Relaxed point defects in YRb3B2O6 (Pnnm)

Each is one defect in a periodic cell, named by the atoms that it adds and removes. Nearby atoms may have rearranged, and its site needn't be the most stable one. Unless it was free, the lattice is the bulk crystal's, which may come from another functional.

One B vacancy (B15O48Rb24Y8, net moment 1 μB), relaxed in r2SCAN:
95
Lattice="9.4535 -7.0562 0 -18.907 0 0 -9.4535 14.1124 -11.2549" pbc="T T T"
Y -0.085 7.057 -11.229
O -20.749 8.49 -11.239
B -25.27 12.216 -11.249
B -15.686 12.168 -11.217
O -26.51 12.848 -11.244
O -16.944 12.775 -11.183
Y -18.805 14.022 -11.228
O -11.153 8.467 -11.063
O -12.462 8.267 -10.703
O -22.661 9.36 -10.068
O -24.638 11.918 -10.05
O -15.1 11.738 -10.021
O -10.388 5.695 -9.645
O -1.055 5.693 -9.646
O -8.47 8.33 -9.64
O -17.917 8.354 -9.604
Rb -4.493 7.073 -8.671
Y -14.217 3.554 -8.454
Rb -14.074 7.059 -8.522
O -2.876 4.708 -8.393
O -12.313 4.865 -8.449
B -11.048 5.442 -8.446
B -1.647 5.389 -8.43
Rb -17.391 5.488 -8.448
Rb -7.897 5.543 -8.401
B -17.306 8.668 -8.402
B -7.852 8.663 -8.44
Rb -20.401 9.047 -8.44
Rb -10.965 9.004 -8.397
O -16.022 9.237 -8.376
O -6.585 9.229 -8.449
Y -4.891 3.654 -8.176
O -19.93 5.736 -7.24
O -10.426 5.753 -7.242
O -17.954 8.408 -7.205
O -8.516 8.404 -7.247
O -13.239 2.195 -6.903
O -15.175 4.894 -6.871
O -3.838 2.214 -6.833
O -5.715 5.017 -6.776
O -11.354 1.337 -5.663
O -1.902 1.391 -5.657
Rb -15.769 1.846 -5.652
B -12.624 1.915 -5.686
B -15.796 5.234 -5.668
O -17.086 5.771 -5.677
Y -9.514 0.023 -5.627
Y -0.073 0.033 -5.623
B -3.166 1.959 -5.632
Rb -18.876 3.567 -5.554
Rb -12.62 5.084 -5.627
B -6.391 5.21 -5.559
Rb -3.208 5.373 -5.562
O -7.644 5.777 -5.583
Rb -6.246 1.429 -5.545
Rb -9.405 3.538 -5.493
O -13.272 2.227 -4.512
O -15.13 5.063 -4.476
O -3.785 2.278 -4.438
O -5.763 4.843 -4.395
O -10.422 -1.302 -3.996
O -1 -1.233 -3.986
O -8.543 1.308 -3.986
O 0.894 1.299 -4.016
O -16.264 2.45 -2.853
Y -14.234 3.544 -2.853
Y 4.683 -3.515 -2.81
O -2.837 -2.257 -2.828
O -12.339 -2.147 -2.804
B -11.06 -1.599 -2.795
Rb -7.848 -1.604 -2.816
B -1.622 -1.607 -2.794
Rb 1.51 -1.494 -2.786
Rb -14.309 0.034 -2.819
B -7.882 1.585 -2.798
B -17.408 1.683 -2.821
Rb -1.579 1.7 -2.814
O -6.609 2.147 -2.809
Rb -4.555 -0.025 -2.674
Rb -11.154 1.603 -2.719
O -10.408 -1.321 -1.595
O -1.012 -1.312 -1.576
O -17.969 1.28 -1.611
O -8.498 1.271 -1.587
O -4.067 -4.879 -1.5
O 5.71 -4.771 -1.205
O 3.691 -2.25 -1.194
O -5.587 -2.122 -1.157
Rb 0.237 -3.531 -0.051
Rb -6.206 -5.298 -0.009
Rb 3.219 -5.256 -0.012
B 6.343 -5.053 -0.003
Rb -9.326 -3.549 -0.043
Rb -3.028 -2.768 -0.015
Rb -12.644 -1.816 -0.014
